Relaxed structures from a DFT study of interstitial H in amorphous In-Ga-Zn oxide (In:Ga:Zn = 1:3:6)

They can include metastable forms and reference structures, such as a clean host or a free molecule. Learned potentials proposed many of the starting structures, and made any amorphous part.

A periodic cell (Ga21HIn7O84Zn42, charge -1), relaxed in HSE06:
155
Lattice="12.4301 0 0 0 12.4301 0 0 0 12.4301" pbc="T T T"
Zn 11.427 0.266 0.137
Ga 8.162 9.534 0.127
O 0.58 4.327 0.252
Ga 3.631 8.788 0.306
Zn 5.583 11.466 0.287
Zn 3.319 1.502 0.415
Zn 6.252 6.845 0.377
Zn 5.148 4.122 0.827
O 3.484 5.167 0.878
O 7.463 11.086 0.866
O 5.027 9.771 0.985
Ga 8.718 12.414 1.1
Zn 11.41 3.408 1.157
Zn 11.187 8.584 1.301
O 4.447 0.234 1.389
H 0.278 0.683 1.424
Ga 1.945 4.288 1.444
O 9.27 8.861 1.393
O 11.515 6.563 1.471
Zn 9.578 5.909 1.65
O 0.876 10.064 1.653
O 2.456 2.57 1.798
O 2.783 8.133 1.77
O 10.373 12.003 1.774
O 7.811 1.246 2.026
O 9.687 3.934 2.046
O 5.717 6.358 2.116
Zn 5.937 1.146 2.217
O 5.873 3.132 2.29
Zn 0.454 11.793 2.36
Zn 7.963 3.134 2.487
In 3.622 6.462 2.738
Zn 5.256 9.434 2.835
O 12.331 3.004 2.859
O 1.707 5.423 2.888
Zn 0.215 6.855 3.036
Ga 1.961 9.326 3.071
Ga 1.374 1.985 3.228
O 8.45 6.574 3.216
Zn 3.729 12.197 3.189
O 11.214 8.381 3.372
O 1.906 0.23 3.45
In 9.111 8.709 3.502
Ga 6.509 7.137 3.555
O 3.591 10.291 3.628
Zn 10.293 12.38 3.64
Zn 10.63 3.301 3.69
O 7.016 8.972 3.747
O 4.628 7.817 3.989
O 5.102 0.885 4.111
O 1.593 7.784 4.132
O 0.812 10.394 4.214
In 5.256 3.218 4.273
O 9.729 1.723 4.377
O 7.432 3.702 4.391
O 4.148 4.959 4.415
O 12.033 0.451 4.517
Zn 2.181 4.58 4.609
O 9.786 10.67 4.579
O 2.294 2.705 4.656
O 10.484 4.7 5.042
In 8.484 5.456 5.058
In 11.541 9.52 5.084
Zn 3.935 9.206 5.233
Ga 1.037 11.957 5.169
O 6.666 6.56 5.314
Zn 8.128 2.161 5.368
O 9.261 8.083 5.638
O 7.476 0.355 5.734
Zn 10.991 1.375 5.821
Ga 5.695 0.577 5.87
O 0.932 5.191 5.912
Zn 1.398 7.064 5.939
Zn 4.933 5.952 5.952
Zn 7.257 8.461 5.959
Zn 8.699 11.337 6.069
O 5.339 2.384 6.24
Ga 11.788 4.424 6.285
O 2.137 0.308 6.383
Zn 2.322 2.184 6.467
O 12.14 8.036 6.525
O 5.371 8.912 6.558
O 12.332 10.912 6.649
O 12.005 2.66 6.845
O 2.697 9.632 6.777
O 3.239 6.51 6.861
O 10.01 0.23 7.146
O 8.64 5.817 7.114
O 8.389 2.782 7.182
In 10.301 7.154 7.213
O 7.828 10.017 7.215
O 5.044 11.965 7.251
Zn 3.091 11.476 7.417
Zn 0.883 9.408 7.5
O 3.136 3.476 7.635
O 5.569 5.027 7.647
Zn 3.93 8.198 7.629
Ga 5.046 3.296 7.806
Zn 5.979 10.284 7.806
O 11.117 5.189 7.863
Ga 11.358 11.675 8.036
Ga 8.761 1.288 8.131
Zn 9.197 4.204 8.19
Ga 2.872 5.242 8.224
Zn 7.072 6.039 8.372
Ga 11.81 2.203 8.651
O 1.322 6.188 8.734
O 0.001 0.504 8.871
O 10.475 10.397 8.903
O 7.532 0.31 8.97
O 6.886 7.851 9.037
In 8.583 9.32 9.014
Zn 5.237 0.098 9.247
O 10.033 2.305 9.204
O 9.987 7.785 9.204
O 5.196 2.221 9.325
Ga 12.31 5.204 9.306
O 3.149 11.9 9.332
O 3.416 8.24 9.407
O 0.709 9.063 9.354
O 0.374 3.449 9.532
O 8.307 5.128 9.685
O 5.477 10.126 9.748
O 3.496 4.849 9.917
Ga 1.734 7.664 9.893
Zn 3.471 10.124 9.993
Zn 11.338 9.164 10.116
Zn 1.506 0.13 10.223
Zn 3.509 2.994 10.361
Ga 5.884 8.441 10.473
Zn 9.648 6.41 10.585
O 11.491 5.919 10.702
Zn 7.964 11.973 10.667
O 8.56 10.163 10.863
Ga 6.133 2.018 11.027
O 6.019 0.176 11.148
Zn 9.603 2.129 11.135
O 2.211 1.76 11.168
O 7.748 2.818 11.34
Zn 0.617 2.849 11.396
Ga 7.713 4.674 11.38
Zn 3.509 5.972 11.476
O 0.323 11.71 11.512
O 1.788 6.974 11.555
O 4.624 7.616 11.665
O 2.604 9.902 11.715
O 9.324 0.348 11.816
O 6.059 5.148 11.882
O 7.121 8.217 11.865
O 11.879 8.933 11.95
O 4.709 2.646 11.984
O 11.313 2.212 12.061
Ga 0.842 10.112 12.216
O 8.892 5.766 12.267
Zn 0.12 6.29 12.271

A periodic cell (Ga21HIn7O84Zn42, charge +1), relaxed in r2SCAN:
155
Lattice="12.4301 0 0 0 12.4301 0 0 0 12.4301" pbc="T T T"
Ga 8.162 9.528 0.088
Zn 3.501 1.466 0.324
O 0.541 4.278 0.325
Ga 3.648 8.772 0.34
Zn 5.565 11.433 0.275
Zn 6.3 6.844 0.401
Zn 5.235 3.998 0.766
O 3.587 5.139 0.844
O 7.502 11.105 0.847
O 5.051 9.756 1.025
Zn 11.436 3.311 1.232
Ga 8.814 12.357 1.153
Zn 11.219 8.557 1.322
O 4.463 0.195 1.427
Ga 2.027 4.328 1.36
O 9.314 8.958 1.364
O 11.508 6.532 1.504
O 2.52 2.573 1.643
Zn 9.577 5.869 1.692
O 0.748 9.963 1.67
O 2.745 8.106 1.772
O 10.625 12.144 1.872
O 9.702 3.87 2.065
O 5.765 6.356 2.135
Zn 6.021 0.951 2.33
O 7.954 1.053 2.301
O 5.9 2.963 2.26
Zn 12.412 11.509 2.538
Zn 7.962 3.054 2.553
In 3.659 6.449 2.715
O 1.715 5.359 2.871
Zn 5.211 9.455 2.879
O 12.269 2.619 2.975
Ga 1.577 2.017 3.107
Zn 0.197 6.821 3.058
Ga 1.872 9.284 3.076
Zn 3.53 12.153 3.126
O 1.6 0.187 3.227
O 8.48 6.589 3.254
O 11.164 8.388 3.389
In 9.076 8.737 3.461
Ga 6.508 7.161 3.584
O 3.443 10.278 3.634
Zn 9.863 0.077 3.705
Zn 10.62 3.37 3.737
O 7.008 9.007 3.782
O 4.623 7.845 3.984
O 4.994 0.727 4.107
H 12.028 1.246 4.096
O 1.536 7.76 4.143
In 5.064 3.119 4.189
O 0.598 10.409 4.198
O 9.626 1.836 4.442
O 7.356 3.726 4.383
O 4.183 5.001 4.383
O 2.608 2.682 4.506
Zn 2.246 4.589 4.615
O 9.673 10.776 4.561
O 11.842 0.511 4.731
O 10.541 4.764 5.055
In 8.457 5.412 5.076
Zn 3.886 9.198 5.232
In 11.356 9.458 5.188
Ga 0.907 11.899 5.228
Zn 7.927 2.21 5.427
O 6.705 6.639 5.362
O 9.38 8.3 5.739
O 7.416 0.379 5.795
Ga 5.608 0.51 5.875
O 0.992 5.135 5.913
Zn 10.661 1.559 6.038
Zn 4.982 5.931 5.95
Zn 1.415 7.044 5.96
Zn 7.253 8.537 5.979
Zn 8.634 11.355 6.127
O 2.154 0.302 6.239
O 5.353 2.353 6.176
Ga 11.828 4.413 6.315
Zn 2.356 2.173 6.368
O 5.341 8.957 6.543
O 12.178 8.006 6.575
O 12.297 10.933 6.667
O 3.259 6.494 6.829
O 2.648 9.612 6.763
O 12.059 2.631 6.862
O 8.764 2.796 7.084
O 8.66 5.844 7.119
In 10.334 7.139 7.246
O 9.926 0.204 7.297
O 7.756 10.084 7.288
O 4.973 11.974 7.324
Zn 3.026 11.449 7.364
O 3.119 3.486 7.512
Zn 0.863 9.384 7.533
O 5.635 4.967 7.591
Zn 3.941 8.174 7.615
Ga 5.01 3.267 7.741
O 11.155 5.168 7.894
Zn 5.892 10.278 7.864
Ga 11.341 11.663 8.097
Zn 9.284 4.272 8.232
Ga 2.844 5.225 8.181
Ga 8.865 1.434 8.289
Zn 7.069 6.013 8.383
Ga 11.917 2.218 8.698
O 1.305 6.186 8.7
O 10.507 10.306 8.892
O 12.421 0.476 8.956
O 6.858 7.831 9.014
In 8.575 9.257 9.013
O 5.117 2.158 9.234
O 10.161 2.412 9.311
O 9.989 7.73 9.262
O 3.011 11.81 9.305
Zn 4.898 0.061 9.358
O 7.581 0.892 9.388
Ga 12.337 5.183 9.356
O 3.44 8.152 9.402
O 0.762 9.065 9.403
O 0.503 3.451 9.567
O 8.3 5.1 9.707
O 5.399 10.097 9.772
O 3.529 4.836 9.855
Ga 1.747 7.604 9.906
Zn 3.386 10.03 9.976
Zn 11.354 9.055 10.104
Zn 1.498 0.133 10.289
Zn 3.588 3.004 10.365
Ga 5.853 8.41 10.464
Zn 9.643 6.387 10.653
Zn 7.897 11.96 10.712
Ga 6.311 1.915 10.79
O 11.483 5.863 10.752
O 8.538 10.203 10.826
O 5.924 0.08 11.109
O 2.284 1.745 11.163
Zn 9.627 2.2 11.217
Zn 0.692 2.832 11.437
Ga 7.701 4.662 11.416
Zn 3.604 5.942 11.43
O 7.795 2.814 11.496
O 1.803 6.867 11.553
O 4.634 7.608 11.696
O 2.607 9.879 11.746
O 0.427 11.762 11.713
O 7.146 8.197 11.826
O 9.366 0.335 11.873
O 4.877 2.577 11.859
O 6.037 5.171 11.869
O 11.875 8.899 11.937
O 11.386 2.154 12.1
Ga 0.848 10.054 12.239
Zn 11.314 0.196 12.319
O 8.867 5.771 12.322
Zn 0.122 6.262 12.309

A periodic cell (Ga21HIn7O84Zn42, charge +1), relaxed in HSE06:
155
Lattice="12.4301 0 0 0 12.4301 0 0 0 12.4301" pbc="T T T"
Ga 8.15 9.529 0.094
Zn 3.503 1.473 0.326
O 0.551 4.276 0.335
Ga 3.652 8.77 0.337
Zn 5.559 11.438 0.278
Zn 6.283 6.832 0.391
Zn 5.241 3.984 0.755
O 3.596 5.132 0.841
O 7.504 11.117 0.83
O 5.049 9.755 1.022
Zn 11.45 3.291 1.24
Ga 8.821 12.352 1.151
Zn 11.188 8.554 1.308
O 4.473 0.2 1.43
Ga 2.04 4.328 1.362
O 9.29 8.969 1.378
O 11.51 6.544 1.501
O 2.51 2.573 1.643
Zn 9.58 5.856 1.687
O 0.778 9.976 1.68
O 2.771 8.106 1.778
O 10.625 12.136 1.877
O 9.711 3.862 2.068
O 5.763 6.374 2.139
O 7.968 1.036 2.311
O 5.913 2.964 2.27
Zn 6.025 0.954 2.354
Zn 7.976 3.038 2.56
Zn 12.425 11.508 2.553
In 3.673 6.446 2.709
O 1.74 5.37 2.861
Zn 5.198 9.436 2.873
O 12.272 2.608 2.982
Zn 0.202 6.832 3.047
Ga 1.58 2.013 3.109
Ga 1.884 9.286 3.077
Zn 3.535 12.153 3.127
O 1.607 0.19 3.232
O 8.48 6.583 3.259
O 11.151 8.408 3.383
In 9.073 8.723 3.467
Ga 6.511 7.159 3.588
O 3.45 10.275 3.639
Zn 9.846 0.076 3.701
Zn 10.621 3.362 3.741
O 7.013 8.996 3.785
O 4.62 7.836 3.988
O 4.996 0.732 4.116
H 12.034 1.243 4.089
O 1.525 7.772 4.138
In 5.108 3.14 4.194
O 0.598 10.412 4.213
O 7.367 3.721 4.39
O 4.195 4.991 4.378
O 9.633 1.832 4.458
O 2.599 2.684 4.502
Zn 2.251 4.587 4.602
O 9.672 10.78 4.573
O 11.851 0.512 4.722
O 10.524 4.754 5.058
In 8.456 5.414 5.073
Zn 3.887 9.196 5.236
In 11.35 9.464 5.176
Ga 0.898 11.897 5.242
Zn 7.944 2.209 5.447
O 6.707 6.63 5.356
O 9.386 8.302 5.731
O 7.411 0.375 5.784
Ga 5.612 0.517 5.874
O 0.969 5.135 5.877
Zn 4.976 5.933 5.949
Zn 1.395 7.036 5.95
Zn 10.68 1.528 6.036
Zn 7.245 8.534 5.973
Zn 8.626 11.354 6.136
O 2.143 0.299 6.247
O 5.347 2.358 6.17
Ga 11.816 4.418 6.309
Zn 2.392 2.168 6.353
O 12.161 8.014 6.56
O 5.331 8.943 6.554
O 12.278 10.937 6.673
O 3.251 6.486 6.828
O 2.64 9.614 6.766
O 12.024 2.644 6.869
O 8.706 2.805 7.121
O 8.665 5.856 7.105
In 10.327 7.152 7.237
O 9.92 0.214 7.309
O 7.758 10.07 7.293
O 4.979 11.973 7.315
Zn 3.031 11.452 7.365
O 3.127 3.486 7.517
Zn 0.848 9.385 7.524
O 5.632 4.971 7.594
Zn 3.911 8.171 7.616
Ga 5.017 3.272 7.738
O 11.154 5.186 7.882
Zn 5.892 10.269 7.859
Ga 11.332 11.669 8.106
Zn 9.282 4.285 8.22
Ga 2.855 5.223 8.187
Ga 8.863 1.441 8.301
Zn 7.073 6.017 8.383
Ga 11.907 2.221 8.696
O 1.312 6.174 8.698
O 10.49 10.334 8.917
O 12.413 0.483 8.954
O 6.874 7.833 9.03
In 8.576 9.261 9.015
O 5.133 2.163 9.226
O 9.988 7.745 9.24
O 10.16 2.411 9.31
Ga 12.335 5.187 9.34
O 3.013 11.804 9.306
Zn 4.894 0.065 9.353
O 7.592 0.887 9.403
O 3.416 8.152 9.401
O 0.744 9.049 9.389
O 0.482 3.457 9.565
O 8.305 5.106 9.703
O 5.395 10.083 9.766
O 3.528 4.835 9.858
Ga 1.732 7.601 9.902
Zn 3.389 10.024 9.985
Zn 11.351 9.069 10.105
Zn 1.501 0.142 10.287
Zn 3.607 2.999 10.361
Ga 5.866 8.414 10.47
Zn 9.65 6.383 10.633
O 11.492 5.882 10.731
Zn 7.895 11.953 10.728
Ga 6.322 1.906 10.781
O 8.514 10.187 10.825
O 5.918 0.078 11.101
O 2.285 1.756 11.158
Zn 9.631 2.186 11.213
Zn 0.69 2.842 11.432
Ga 7.718 4.66 11.411
Zn 3.585 5.951 11.428
O 7.8 2.815 11.48
O 1.791 6.869 11.547
O 4.632 7.611 11.684
O 2.602 9.867 11.75
O 0.441 11.77 11.723
O 7.134 8.201 11.844
O 9.372 0.328 11.877
O 4.889 2.565 11.853
O 6.061 5.158 11.877
O 11.863 8.941 11.947
O 11.39 2.151 12.102
Zn 11.321 0.196 12.326
O 8.886 5.761 12.311
Zn 0.116 6.242 12.303
Ga 0.852 10.065 12.254

A periodic cell (Ga21HIn7O84Zn42, charge +1), relaxed in r2SCAN:
155
Lattice="12.4301 0 0 0 12.4301 0 0 0 12.4301" pbc="T T T"
O 0.624 4.447 0.18
Ga 8.184 9.481 0.151
Ga 3.682 8.78 0.327
Zn 5.637 11.449 0.336
Zn 6.223 6.859 0.428
Zn 3.331 1.472 0.488
H 11.452 2.156 0.759
Zn 5.162 4.107 0.856
O 3.553 5.244 0.881
O 5.104 9.742 1.016
O 7.558 11.037 0.973
Ga 8.804 12.363 1.214
O 4.501 0.219 1.413
Ga 2.012 4.369 1.364
Zn 11.47 4.364 1.358
Zn 11.281 8.615 1.39
O 9.333 8.771 1.384
O 11.507 6.39 1.497
Zn 9.338 6.077 1.653
O 0.666 9.87 1.674
O 2.47 2.666 1.777
O 2.78 8.161 1.781
O 10.623 12.038 1.79
O 9.609 4.08 2.073
O 7.904 1.19 2.151
O 5.727 6.357 2.175
Zn 5.992 1.058 2.306
O 5.928 3.074 2.27
Zn 7.955 3.152 2.449
O 12.086 2.789 2.46
Zn 0.098 11.546 2.535
O 1.662 0.225 2.642
In 3.601 6.485 2.782
O 1.659 5.397 2.877
Zn 5.223 9.502 2.888
Ga 1.214 1.958 3.031
Zn 0.199 6.822 3.097
Ga 1.916 9.309 3.091
Zn 3.504 12.248 3.111
O 8.42 6.644 3.285
O 11.202 8.289 3.393
In 9.08 8.757 3.505
Zn 10.587 3.227 3.602
Ga 6.467 7.189 3.62
O 3.491 10.344 3.63
Zn 10.252 12.416 3.716
O 7 9.024 3.809
O 4.608 7.864 4.023
O 4.962 0.873 4.099
O 1.601 7.765 4.15
O 0.701 10.399 4.218
In 5.3 3.21 4.266
O 9.741 1.709 4.44
O 7.456 3.68 4.396
O 4.114 4.914 4.423
O 12.088 0.474 4.525
O 9.777 10.696 4.538
O 1.912 2.608 4.595
Zn 2.17 4.477 4.566
O 10.532 4.601 5.022
In 8.502 5.409 5.051
Zn 3.915 9.276 5.248
In 11.435 9.385 5.168
Zn 8.098 2.134 5.403
O 6.679 6.582 5.372
Ga 0.857 11.826 5.387
O 7.435 0.323 5.653
O 9.407 8.209 5.695
Ga 5.642 0.549 5.835
Zn 11.017 1.403 5.867
O 0.979 5.136 5.924
Zn 4.941 5.91 5.969
Zn 1.458 7.011 5.954
Zn 7.271 8.486 6.002
Zn 8.676 11.347 6.061
O 5.425 2.375 6.233
O 2.149 0.27 6.29
Ga 11.827 4.369 6.293
Zn 2.034 2.192 6.448
O 5.377 8.971 6.549
O 12.207 7.965 6.581
O 12.275 10.84 6.714
O 2.688 9.658 6.782
O 12.143 2.598 6.913
O 3.257 6.499 6.867
O 8.659 5.817 7.099
O 10.04 0.201 7.173
O 8.563 2.741 7.184
In 10.346 7.102 7.245
O 7.843 10.031 7.229
O 5.038 11.98 7.273
Zn 3.096 11.501 7.433
Zn 0.926 9.341 7.533
O 3.086 3.423 7.552
O 5.56 4.974 7.647
Zn 3.977 8.193 7.604
Ga 4.994 3.239 7.796
Zn 5.988 10.313 7.827
O 11.137 5.109 7.889
Ga 11.344 11.646 8.123
Ga 8.821 1.267 8.205
Zn 9.216 4.216 8.191
Ga 2.861 5.185 8.192
Zn 7.053 6.011 8.354
Ga 11.854 2.159 8.732
O 1.33 6.154 8.739
O 0.036 0.446 8.947
O 7.548 0.309 9.003
O 6.905 7.83 9.019
In 8.593 9.317 9.037
O 10.497 10.381 9.03
O 9.998 7.762 9.222
Zn 5.248 0.098 9.267
O 5.175 2.19 9.348
O 10.087 2.21 9.348
Ga 12.326 5.171 9.355
O 3.484 8.244 9.389
O 0.758 9.05 9.395
O 3.168 11.89 9.355
O 0.369 3.414 9.647
O 8.3 5.103 9.677
O 5.529 10.136 9.776
O 3.491 4.795 9.897
Ga 1.812 7.632 9.863
Zn 3.514 10.114 10.009
Zn 11.374 9.026 10.11
Zn 1.555 0.088 10.285
Zn 3.487 2.957 10.401
Ga 5.917 8.424 10.47
Zn 9.637 6.402 10.586
O 11.492 5.939 10.721
Zn 7.926 11.94 10.697
O 8.574 10.165 10.909
Ga 6.118 2.012 11.065
O 6.054 0.162 11.202
O 2.203 1.713 11.236
Zn 9.57 2.142 11.243
O 7.745 2.813 11.421
Ga 7.682 4.683 11.377
Zn 3.598 5.949 11.431
Zn 0.675 2.865 11.512
O 1.889 7.013 11.556
O 0.381 11.626 11.606
O 4.659 7.618 11.668
O 2.656 9.929 11.762
O 9.338 0.31 11.884
O 6.032 5.162 11.895
O 7.167 8.158 11.865
O 4.69 2.647 12.011
O 11.938 8.744 11.953
O 11.39 2.05 12.209
Zn 0.144 6.538 12.208
Ga 0.888 9.977 12.239
Zn 11.236 12.378 12.216
O 8.902 5.75 12.253

A periodic cell (Ga21HIn7O84Zn42, charge +1), relaxed in HSE06:
155
Lattice="12.4301 0 0 0 12.4301 0 0 0 12.4301" pbc="T T T"
O 0.635 4.448 0.183
Ga 8.179 9.49 0.154
Ga 3.686 8.781 0.327
Zn 5.633 11.457 0.341
Zn 6.215 6.846 0.415
Zn 3.34 1.48 0.482
H 11.461 2.161 0.772
Zn 5.17 4.093 0.846
O 3.568 5.242 0.873
O 5.095 9.748 1.017
O 7.555 11.05 0.958
Ga 8.803 12.366 1.208
O 4.506 0.227 1.418
Ga 2.027 4.379 1.355
Zn 11.489 4.363 1.371
Zn 11.267 8.623 1.389
O 9.326 8.806 1.398
O 11.514 6.389 1.501
Zn 9.346 6.054 1.654
O 0.677 9.88 1.686
O 2.471 2.675 1.764
O 2.795 8.161 1.785
O 10.613 12.038 1.799
O 7.903 1.184 2.148
O 9.615 4.07 2.069
O 5.727 6.377 2.175
Zn 5.989 1.068 2.328
O 5.93 3.081 2.286
O 12.097 2.794 2.47
Zn 7.961 3.138 2.46
Zn 0.111 11.548 2.565
O 1.666 0.238 2.659
In 3.619 6.486 2.769
O 1.691 5.408 2.865
Zn 5.21 9.483 2.884
Ga 1.231 1.973 3.021
Zn 0.204 6.827 3.094
Ga 1.919 9.306 3.093
Zn 3.51 12.245 3.111
O 8.422 6.639 3.284
O 11.192 8.296 3.391
In 9.08 8.746 3.509
Zn 10.586 3.223 3.603
Ga 6.472 7.187 3.621
O 3.489 10.34 3.634
Zn 10.236 12.406 3.723
O 7.006 9.013 3.813
O 4.606 7.858 4.023
O 4.963 0.881 4.114
O 1.59 7.771 4.147
O 0.7 10.391 4.235
In 5.32 3.219 4.273
O 9.743 1.706 4.441
O 7.463 3.681 4.405
O 4.129 4.905 4.419
O 12.07 0.444 4.534
O 9.772 10.683 4.547
O 1.913 2.616 4.588
Zn 2.18 4.482 4.554
O 10.518 4.599 5.022
In 8.502 5.413 5.046
In 11.429 9.381 5.16
Zn 3.911 9.271 5.251
Zn 8.111 2.134 5.416
O 6.681 6.576 5.364
Ga 0.84 11.815 5.403
O 7.433 0.322 5.65
O 9.412 8.204 5.69
Ga 5.649 0.558 5.842
Zn 11.011 1.391 5.871
O 0.956 5.138 5.886
Zn 1.443 7.004 5.947
Zn 4.939 5.909 5.966
Zn 7.263 8.489 5.991
Zn 8.67 11.345 6.07
O 5.432 2.383 6.232
O 2.129 0.265 6.296
Ga 11.817 4.371 6.285
Zn 2.052 2.187 6.432
O 12.193 7.968 6.569
O 5.369 8.961 6.556
O 12.258 10.834 6.722
O 2.681 9.657 6.785
O 12.118 2.606 6.911
O 3.253 6.493 6.866
O 8.661 5.826 7.086
O 10.037 0.199 7.184
O 8.575 2.737 7.194
In 10.34 7.109 7.237
O 7.844 10.021 7.239
O 5.041 11.981 7.269
Zn 3.098 11.505 7.427
O 3.092 3.428 7.547
Zn 0.912 9.338 7.527
O 5.56 4.976 7.649
Zn 3.955 8.192 7.606
Ga 4.996 3.245 7.792
Zn 5.986 10.305 7.824
O 11.137 5.124 7.875
Ga 11.337 11.645 8.132
Ga 8.831 1.272 8.218
Zn 9.214 4.229 8.173
Ga 2.871 5.186 8.194
Zn 7.055 6.017 8.357
Ga 11.851 2.158 8.724
O 1.334 6.141 8.736
O 0.031 0.448 8.941
O 7.558 0.329 9.018
O 6.921 7.833 9.039
In 8.6 9.315 9.037
O 10.489 10.392 9.049
O 9.997 7.768 9.204
Zn 5.219 0.094 9.274
O 5.177 2.194 9.339
Ga 12.323 5.172 9.34
O 10.096 2.201 9.352
O 3.463 8.236 9.387
O 0.746 9.031 9.384
O 3.161 11.877 9.353
O 0.35 3.417 9.642
O 8.304 5.101 9.672
O 5.515 10.125 9.77
O 3.495 4.796 9.893
Ga 1.8 7.623 9.858
Zn 3.505 10.099 10.015
Zn 11.376 9.028 10.112
Zn 1.551 0.095 10.287
Zn 3.505 2.957 10.4
Ga 5.934 8.436 10.48
Zn 9.641 6.393 10.571
O 11.498 5.949 10.703
Zn 7.923 11.937 10.699
O 8.546 10.153 10.901
Ga 6.131 2.005 11.046
O 6.045 0.162 11.191
O 2.205 1.723 11.23
Zn 9.575 2.129 11.241
O 7.749 2.813 11.405
Ga 7.694 4.678 11.371
Zn 3.593 5.961 11.424
Zn 0.669 2.871 11.505
O 1.881 7.005 11.546
O 0.383 11.627 11.617
O 4.66 7.627 11.659
O 2.648 9.918 11.768
O 9.342 0.305 11.886
O 6.051 5.151 11.898
O 7.157 8.17 11.887
O 4.709 2.636 12.001
O 11.94 8.757 11.963
O 11.395 2.052 12.228
O 8.902 5.751 12.247
Zn 0.138 6.532 12.2
Zn 11.246 12.388 12.249
Ga 0.888 9.984 12.254

A periodic cell (Ga21HIn7O84Zn42, charge +1), relaxed in r2SCAN:
155
Lattice="12.4301 0 0 0 12.4301 0 0 0 12.4301" pbc="T T T"
O 0.632 4.425 0.187
Ga 8.2 9.55 0.158
Ga 3.671 8.802 0.332
Zn 5.615 11.472 0.309
Zn 6.274 6.861 0.449
Zn 3.333 1.488 0.463
H 12.219 4.524 0.659
Zn 5.136 4.142 0.885
O 3.494 5.249 0.902
O 7.529 11.114 0.931
O 5.092 9.77 1.017
Ga 8.775 0.008 1.162
O 4.484 0.233 1.395
Zn 11.306 8.627 1.407
O 9.424 9.075 1.416
Zn 10.926 2.248 1.46
Ga 1.984 4.355 1.457
O 11.555 6.524 1.461
Zn 9.672 5.753 1.644
O 0.632 9.976 1.7
O 10.62 0.103 1.808
O 2.485 2.655 1.777
O 2.737 8.19 1.772
O 9.656 3.747 2.049
O 7.874 1.19 2.188
O 5.703 6.325 2.163
Zn 5.972 1.061 2.298
O 5.869 3.075 2.297
Zn 7.89 3.152 2.533
Zn 0.092 11.639 2.614
O 1.721 0.216 2.743
O 12.253 2.837 2.726
In 3.572 6.52 2.795
O 1.652 5.394 2.937
Zn 5.244 9.478 2.876
Ga 1.375 1.952 3.149
Zn 0.2 6.816 3.09
Ga 1.897 9.337 3.103
Zn 3.563 12.207 3.115
O 8.501 6.526 3.214
O 11.228 8.29 3.436
In 9.114 8.649 3.464
Ga 6.491 7.14 3.582
O 3.504 10.324 3.633
Zn 10.713 3.454 3.723
Zn 10.172 0.054 3.768
O 7.044 8.965 3.759
O 4.638 7.872 4.005
O 4.994 0.837 4.106
O 1.639 7.762 4.142
In 5.191 3.184 4.278
O 0.708 10.39 4.26
O 7.389 3.714 4.421
O 4.128 4.97 4.436
O 12.093 0.445 4.534
O 9.795 1.842 4.456
O 9.775 10.739 4.525
O 2.253 2.614 4.622
Zn 2.2 4.514 4.633
O 10.562 4.772 5.096
In 8.475 5.422 5.082
Zn 3.925 9.259 5.244
In 11.401 9.417 5.186
Zn 8.109 2.178 5.375
O 6.696 6.61 5.354
Ga 0.864 11.817 5.422
O 7.469 0.363 5.678
O 9.399 8.225 5.69
Ga 5.67 0.553 5.845
Zn 11.051 1.424 5.86
O 1.012 5.156 5.976
Zn 4.962 5.938 5.976
Zn 1.46 7.048 5.952
Zn 7.281 8.515 5.964
Zn 8.681 11.348 6.058
O 5.354 2.364 6.242
O 2.131 0.276 6.341
Ga 11.851 4.424 6.358
Zn 2.16 2.188 6.484
O 5.392 8.979 6.549
O 12.2 7.982 6.583
O 12.262 10.855 6.742
O 2.69 9.66 6.773
O 12.154 2.636 6.894
O 3.27 6.529 6.878
O 8.655 5.836 7.129
O 10.034 0.237 7.154
O 8.432 2.804 7.178
O 7.85 10.04 7.229
In 10.341 7.113 7.252
O 5.055 11.971 7.269
Zn 3.119 11.484 7.43
Zn 0.925 9.352 7.53
O 3.105 3.463 7.597
O 5.586 5.005 7.645
Zn 3.991 8.215 7.621
Ga 5.018 3.277 7.802
O 11.138 5.142 7.936
Zn 6 10.305 7.854
Ga 8.765 1.299 8.127
Ga 11.324 11.685 8.128
Zn 9.202 4.215 8.221
Ga 2.86 5.228 8.207
Zn 7.063 6.035 8.389
Ga 11.843 2.215 8.713
O 1.331 6.2 8.752
O 7.519 0.333 8.963
O 12.423 0.495 8.974
In 8.603 9.317 9.037
O 6.914 7.85 9.059
O 10.487 10.425 9.054
Zn 5.256 0.149 9.232
O 10.046 2.3 9.224
O 10.016 7.773 9.244
O 5.165 2.228 9.348
O 3.179 11.916 9.344
Ga 12.339 5.216 9.393
O 3.495 8.287 9.404
O 0.768 9.085 9.391
O 0.388 3.453 9.627
O 8.304 5.129 9.713
O 5.543 10.152 9.804
O 3.497 4.848 9.91
Ga 1.827 7.675 9.871
Zn 3.534 10.152 10.035
Zn 11.387 9.058 10.1
Zn 1.574 0.129 10.25
Zn 3.465 3.009 10.397
Ga 5.946 8.453 10.518
Zn 9.647 6.399 10.633
Zn 7.872 11.954 10.656
O 11.51 5.965 10.771
O 8.533 10.191 10.889
Ga 6.087 2.046 11.063
Zn 9.533 2.199 11.119
O 6.018 0.196 11.176
O 2.19 1.755 11.228
O 7.719 2.826 11.404
Ga 7.676 4.695 11.41
Zn 0.579 2.792 11.481
Zn 3.609 5.976 11.461
O 1.898 7.041 11.56
O 0.393 11.691 11.585
O 4.675 7.642 11.694
O 9.293 0.336 11.816
O 2.652 9.973 11.779
Zn 11.207 0.058 11.938
O 6.019 5.178 11.911
O 7.199 8.188 11.92
O 11.964 8.814 11.944
O 11.293 2.085 12.015
O 4.669 2.69 12.012
Zn 0.126 6.721 12.211
O 8.894 5.737 12.308
Ga 0.885 10.063 12.266
